Relaxed structures: amorphous As40Ga15S45

A learned potential made each cell by melting and quenching, and set its density. DFT then relaxed only the atoms.

A cell of the glass (32 As, 12 Ga and 36 S atoms), relaxed in r2SCAN-D3:
80
Lattice="12.6767 0 0 0 12.6767 0 0 0 12.6767" pbc="T T T"
S 12.079 0.519 0.135
S 9.246 10.267 0.164
As 6.73 5.821 0.658
S 8.874 6.555 0.688
As 4.683 11.73 0.74
As 1.702 8.802 0.948
Ga 6.1 2.448 0.964
S 3.997 3.577 1.112
S 12.14 8.349 1.164
Ga 8.487 8.598 1.547
S 6.238 8.912 1.742
As 2.89 6.914 2.011
As 1.242 5.136 2.114
Ga 11.434 0.457 2.301
S 9.119 0.114 2.522
As 10.136 3.645 2.581
S 6.454 2.406 3.175
S 11.969 2.452 3.222
As 2.824 3.54 3.162
Ga 11.734 9.182 3.189
S 12.592 11.378 3.388
S 9.415 9.121 3.636
As 8.545 2.043 3.886
S 10.331 5.372 4.05
Ga 12.599 5.678 4.135
S 6.214 6.075 4.06
Ga 2.421 7.951 4.13
S 3.321 10.046 4.061
Ga 8.465 11.206 4.129
S 6.239 11.507 4.364
Ga 4.424 4.824 4.661
S 0.179 7.954 4.814
As 5.342 9.53 4.949
As 12.559 11.653 5.726
As 10.787 0.697 5.815
S 0.716 4.299 5.841
S 1.412 0.564 5.928
As 7.511 6.351 5.88
S 3.35 6.669 5.868
As 8.223 3.999 6.184
S 4.665 3.237 6.31
S 8.98 12.066 6.26
S 10.472 8.872 7.035
As 3.898 9.984 7.067
As 2.09 5.271 7.221
S 10.037 4.608 7.449
S 4.45 12.093 7.608
S 6.173 6.039 7.742
As 6.263 3.772 7.785
Ga 2.287 12.54 7.902
As 11.322 1.581 8.043
Ga 9.653 10.654 8.11
As 6.772 8.873 8.31
Ga 12.211 8.629 8.381
S 0.653 6.626 8.543
S 1.186 10.404 8.574
As 8.947 1.855 8.791
S 4.636 8.905 8.952
As 7.514 11.024 9.297
As 11.073 12.207 9.411
S 1.651 1.212 9.605
As 9.368 4.151 9.586
As 7.846 7.431 10.082
As 11.672 3.631 10.515
S 11.45 9.049 10.473
As 0.158 10.823 10.586
S 2.855 4.694 10.7
As 9.333 0.523 10.834
As 3.488 1.323 10.888
Ga 1.17 6.244 10.868
As 7.913 9.643 11.244
As 5.75 6.904 11.258
S 2.027 8.277 11.471
S 11.923 5.476 11.777
As 10.57 2.114 12.246
As 2.302 3.147 12.179
S 7.135 3.863 12.207
As 5.68 9.265 12.306
S 2.843 12.419 12.424
S 6.242 0.376 12.586

A cell of the glass (32 As, 12 Ga and 36 S atoms), relaxed in r2SCAN-D3:
80
Lattice="12.6767 0 0 0 12.6767 0 0 0 12.6767" pbc="T T T"
S 3.925 4.52 0.141
As 7.324 8.295 0.133
S 10.385 10.421 0.41
As 0.869 6.391 0.995
Ga 1.765 10.08 1.224
S 4.005 9.982 1.356
As 11.767 0.759 1.571
As 7.738 6.554 1.821
S 1.103 12.253 1.931
As 10.134 7.113 2.096
S 7.267 10.988 2.245
As 6.342 0.468 2.349
As 0.421 2.705 2.415
S 11.279 3.976 2.478
Ga 9.642 10.556 2.498
S 1.843 5.59 2.776
S 0.449 9.013 2.82
S 4.732 7.117 3.012
As 4.007 2.411 3.305
As 6.367 3.468 3.513
As 4.104 9.292 3.473
S 9.715 8.654 3.672
As 4.31 0.039 3.753
S 7.626 1.621 3.806
Ga 0.146 11.09 3.792
As 6.802 7.439 3.887
S 10.7 11.888 4.041
As 6.486 9.931 4.124
Ga 1.236 7.265 4.199
Ga 11.666 4.359 4.711
S 0.616 2.57 4.757
S 11.928 6.582 5.207
As 2.908 3.124 5.444
S 1.416 11.062 5.591
S 9.925 3.527 5.835
As 6.405 4.517 5.842
S 2.565 7.466 5.943
As 8.756 5.437 5.962
As 9.303 10.853 6.002
As 5.186 0.289 6.067
S 9.281 0.263 6.589
S 3.256 1.39 6.789
S 4.709 10.906 6.865
S 6.77 2.749 7.103
Ga 0.72 6.832 7.082
As 0.365 11.979 7.362
As 11.245 10.297 7.625
S 0.732 4.679 7.764
S 8.629 5.738 8.199
S 8.129 9.752 8.206
As 1.634 10.221 8.633
S 4.566 5.527 8.739
Ga 6.116 10.862 8.657
Ga 8.024 3.64 8.769
As 12.482 8.488 8.754
Ga 9.013 0.244 8.856
S 6.728 0.352 9.087
Ga 2.491 4.656 9.097
S 9.866 2.299 9.38
As 9.736 10.684 9.565
S 2.643 2.625 10.08
As 4.798 7.127 10.254
As 3.789 12.102 10.364
S 6.447 3.35 10.489
S 4.993 10.19 10.494
S 1.586 6.131 10.701
As 1.377 11.395 10.839
As 7.089 6.609 11.026
Ga 6.523 1.133 11.26
Ga 9.763 2.28 11.722
S 1.249 9.405 11.852
As 0.412 4.609 11.999
S 4.578 0.465 12.223
S 11.945 1.62 12.195
As 2.321 3.004 12.233
S 9.384 4.473 12.208
As 3.166 6.564 12.31
As 7.125 4.471 12.397
S 8.348 0.734 12.487
As 9.858 8.307 12.572

A cell of the glass (32 As, 12 Ga and 36 S atoms), relaxed in r2SCAN-D3:
80
Lattice="12.6767 0 0 0 12.6767 0 0 0 12.6767" pbc="T T T"
Ga 8.921 4.123 0.027
S 8.973 6.367 0.005
Ga 6.416 11.163 0.147
As 2.347 6.047 0.269
S 4.065 11.058 0.363
As 3.17 3.649 0.593
As 5.472 4.633 0.744
S 7.138 2.858 0.813
Ga 10.849 10.55 0.814
S 9.918 12.531 1.046
As 7.29 7.134 1.281
S 3.794 7.316 1.501
S 0.682 5.861 1.765
As 11.809 2.078 1.953
S 10.351 3.861 1.982
S 11.939 9.097 2.029
S 6.894 11.734 2.321
Ga 4.558 11.844 2.509
S 0.838 11.974 2.456
Ga 1.992 4.308 2.701
S 3.981 1.305 2.878
Ga 8.304 3.15 2.871
As 10.553 0.344 3.197
As 8.647 8.037 3.156
S 6.798 4.633 3.632
As 6.68 9.525 3.562
As 0.607 10.008 3.584
Ga 1.962 0.784 3.736
S 0.566 2.711 3.704
S 8.783 1.371 4.11
S 3.847 10.438 4.149
S 3.488 4.465 4.356
As 7.567 6.357 4.802
As 5.316 7.521 4.924
S 11.926 10.588 5.329
S 7.449 10.558 5.422
As 3.133 6.3 5.546
S 11.872 7.194 5.5
As 5.89 0.518 5.852
As 10.592 4.116 5.997
As 2.434 0.349 6.142
As 4.233 11.299 6.216
As 11.423 0.774 6.31
As 4.086 2.134 6.528
As 0.001 5.41 6.573
Ga 12.593 8.926 6.776
As 7.892 8.88 6.994
As 5.557 8.216 7.241
As 9.687 11.947 7.482
S 10.906 2.542 7.571
S 1.997 9 7.552
S 7.409 0.493 7.684
As 9.408 5.51 7.709
S 3.665 5.589 7.664
As 5.921 5.787 7.681
As 0.639 12.426 7.693
S 11.036 8.992 8.524
As 11.546 5.23 8.802
As 4.122 2.646 8.916
S 7.769 9.811 9.032
S 1.936 3.201 9.112
S 4.231 11.593 9.127
As 8.139 3.917 9.247
Ga 6.517 11.69 9.343
S 10.426 12.582 9.468
As 1.146 1.119 9.742
Ga 1.862 9.073 9.837
As 6.737 5.85 10.092
As 11.332 7.28 10.117
Ga 11.343 10.608 10.182
As 3.539 0.678 10.336
S 0.819 7.095 10.491
S 3.901 8.308 10.461
S 9.721 3.388 10.777
S 0.83 10.867 10.79
S 5.162 4.592 11.155
S 7.182 12.553 11.297
S 10.021 9.604 11.707
S 6.731 8.854 12.464
Ga 4.373 8.785 12.571

A cell of the glass (32 As, 12 Ga and 36 S atoms), relaxed in r2SCAN-D3:
80
Lattice="12.6767 0 0 0 12.6767 0 0 0 12.6767" pbc="T T T"
S 9.434 3.46 0.116
S 7.053 7.095 0.289
S 10.628 6.958 0.447
As 11.765 3.505 0.618
As 7.701 10.609 0.707
As 4.446 0.408 0.855
As 3.65 9.349 1.003
S 11.826 1.28 1.052
S 6.271 3.641 1.328
As 12.214 8.289 1.287
S 7.922 0.087 1.358
As 5.317 7.228 1.552
Ga 8.834 7.324 1.819
As 11.007 10.397 1.846
S 2.717 2.918 1.926
As 2.242 0.632 2.118
Ga 8.464 3.796 2.262
As 1.617 6.145 2.297
As 8.847 9.627 2.721
S 11.76 3.901 2.819
As 1.949 10.031 2.815
As 5.185 10.288 2.855
Ga 4.89 3.02 3.017
Ga 10.915 1.824 3.242
S 8.507 5.723 3.344
As 12.389 7.135 3.47
S 6.024 8.319 3.456
S 8.788 2.117 3.724
As 2.078 4.161 3.833
S 5.388 1.04 3.963
As 2.003 7.856 4.008
S 12.092 0.225 4.249
As 3.237 0.53 4.401
S 4.224 4.673 4.384
As 3.46 10.746 4.632
As 10.97 9.975 5.562
As 10.367 12.4 5.611
As 7.083 10.378 6.149
S 9.017 6.972 6.384
As 1.27 5.32 6.762
S 5.631 8.823 6.817
As 9.094 9.124 6.899
As 0.733 1.791 7.043
S 0.064 7.146 7.013
S 7.789 1.029 7.082
As 0.08 10.661 7.253
S 6.047 4.023 7.502
S 12.565 3.854 7.718
As 11.584 0.17 7.759
S 3.221 5.973 8.149
As 7.416 11.846 8.248
As 8.219 6.098 8.407
Ga 7.629 2.725 8.582
S 9.366 4.195 8.602
S 5.229 11.959 8.69
As 4.272 4.018 8.84
Ga 5.207 9.708 8.86
S 2.12 12.131 8.948
Ga 12.088 7.561 9.152
S 11.997 9.838 9.202
As 1.86 1.646 9.269
As 8.987 9.381 9.561
S 3.087 9.077 9.654
S 9.767 7.214 9.814
S 6.871 8.911 10.22
Ga 2.555 6.871 10.25
S 0.03 2.013 10.562
As 5.509 5.189 10.635
S 7.194 1.7 10.672
S 0.45 6.557 10.817
Ga 2.364 10.952 10.828
S 10.066 12.285 11.145
Ga 12.259 0.183 11.717
Ga 5.686 3.048 11.809
S 3.803 1.736 11.861
S 3.734 5.843 11.872
Ga 8.805 1.213 12.313
As 9.905 10.266 12.259
S 0.701 11.031 12.284
S 4.256 11.095 12.288

A cell of the glass (32 As, 12 Ga and 36 S atoms), relaxed in r2SCAN-D3:
80
Lattice="12.6767 0 0 0 12.6767 0 0 0 12.6767" pbc="T T T"
As 1.661 0.735 0.037
As 2.66 9.107 0.187
As 0.153 2.781 0.288
As 5.001 8.211 0.557
Ga 9.377 4.7 0.683
As 5.31 3.929 0.811
As 6.289 12.54 0.857
S 0.679 11.649 1.069
S 7.904 6.391 1.252
As 1.631 4.412 1.377
As 6.919 2.221 1.451
S 3.05 1.026 1.812
S 10.014 0.086 1.913
S 4.291 6.631 1.962
As 3.529 3.143 2.317
Ga 12.139 12.499 2.714
S 9.825 3.681 2.82
S 10.661 7.564 3.087
S 1.36 8.457 3.133
As 7.106 11.651 3.115
As 8.478 7.182 3.24
S 0.325 1.787 3.456
As 8.803 0.705 3.741
Ga 3.405 7.778 3.753
S 4.931 9.472 3.799
S 11.426 10.782 4.123
S 5.463 0.063 4.242
As 0.379 4.936 4.183
Ga 8.591 4.947 4.311
As 11.457 3.095 4.404
S 6.498 4.248 4.666
Ga 0.703 9.669 4.904
Ga 11.577 6.792 5.027
S 2.171 11.557 5.047
S 3.64 6.239 5.42
As 4.523 10.974 5.374
As 5.894 6.293 5.461
As 10.214 12.156 5.56
As 2.921 2.519 5.886
S 9.863 5.517 6.198
S 8.803 8.685 6.311
As 8.147 10.839 6.331
As 1.347 4.411 6.372
S 12.642 8.189 6.435
As 1.322 0.557 6.589
S 8.951 1.945 7.045
S 12.569 3.061 7.521
Ga 10.377 3.677 7.546
S 6.351 5.918 7.652
S 3.856 3.176 7.809
S 5.802 0.231 7.9
Ga 7.493 7.818 7.991
S 5.654 9.292 8.244
S 11.703 10.795 8.497
S 2.093 12.663 8.577
S 2.523 7.249 8.711
Ga 3.993 1.192 8.832
As 8.558 11.129 8.789
As 10.69 7.684 9.022
As 11.386 0.363 9.146
As 8.941 0.864 9.052
As 6.182 11.306 9.398
Ga 4.266 8.212 9.743
S 9.902 4.13 9.755
S 8.702 7.824 9.95
Ga 1.316 8.524 10.048
As 11.769 9.478 10.356
As 11.568 5.416 10.474
As 0.805 3.721 10.698
S 3.091 10.002 10.789
S 4.33 1.509 11.083
As 4.719 3.661 11.106
S 11.438 0.208 11.36
S 5.277 6.977 11.374
As 2.539 5.098 11.848
S 7.882 11.868 12.112
As 8.213 2.916 12.155
S 1.477 7.316 12.229
Ga 9.451 0.84 12.332
S 11.135 5.909 12.579

A cell of the glass (32 As, 12 Ga and 36 S atoms), relaxed in r2SCAN-D3:
80
Lattice="12.6767 0 0 0 12.6767 0 0 0 12.6767" pbc="T T T"
Ga 11.45 0.379 0.097
S 1.011 0.485 0.161
S 5.08 11.006 0.24
As 6.384 6.75 0.416
As 8.008 8.6 0.449
S 10.505 2.448 0.585
As 11.979 7.159 0.662
S 4.236 7.424 0.694
As 4.547 3.662 0.884
S 10.525 11.206 0.938
S 3.993 1.466 1.123
As 5.856 0.201 1.351
As 0.411 5.032 1.462
S 8.871 5.433 2.312
S 1.375 10.075 2.28
S 7.758 9.151 2.605
Ga 11.786 10.334 2.589
S 11.325 7.971 2.674
Ga 9.099 7.48 3.331
S 9.595 1.631 3.462
S 6.51 2.548 3.542
Ga 9.945 3.952 3.53
S 12.147 4.639 3.534
S 4.26 9.422 3.705
S 0.58 0.966 3.862
S 6.091 5.957 3.943
S 2.938 3.742 4.352
As 2.076 9.772 4.376
S 11.033 10.795 4.637
Ga 11.309 0.304 4.74
Ga 0.747 2.992 4.729
As 1.516 7.287 4.795
Ga 4.965 7.631 4.782
S 4.312 0.08 4.932
Ga 4.718 2.359 4.888
As 8.023 1.862 5.084
S 9.263 7.739 5.609
S 8.887 3.93 5.733
Ga 6.836 5.001 5.822
As 5.897 11.156 5.892
S 3.341 6.985 6.284
S 12.592 7.349 6.332
As 7.24 8.303 6.339
Ga 3.316 4.651 6.444
As 2.673 12.241 6.567
S 10.611 0.919 6.807
S 5.346 3.511 6.823
As 12.627 3.626 6.979
As 4.019 10.219 7.257
As 0.037 1.206 7.503
S 6.841 6.482 7.616
S 7.331 11.781 7.589
As 0.657 9.071 7.696
S 1.859 4.195 8.046
S 11.378 10.147 8.092
S 3.667 0.795 8.201
As 7.857 9.751 8.38
S 8.298 3.629 9.43
As 4.238 11.531 9.356
As 1.732 11.442 9.547
Ga 8.282 5.844 9.603
S 2.966 7.486 9.733
As 12.232 1.706 9.85
As 0.743 7.799 9.873
As 5.956 9.203 10.027
S 10.235 6.798 10.135
As 6.165 3.452 10.284
S 6.013 1.179 10.405
As 11.133 10.355 10.359
S 10.809 0.038 10.483
As 6.234 6.754 10.689
As 1.73 0.958 10.791
As 0.77 9.923 11.223
Ga 3.748 6.303 11.463
S 3.289 4.118 11.676
As 7.007 10.502 11.881
As 7.355 1.099 12.224
As 11.774 3.978 12.263
As 10.052 5.879 12.313
As 6.909 3.529 12.671
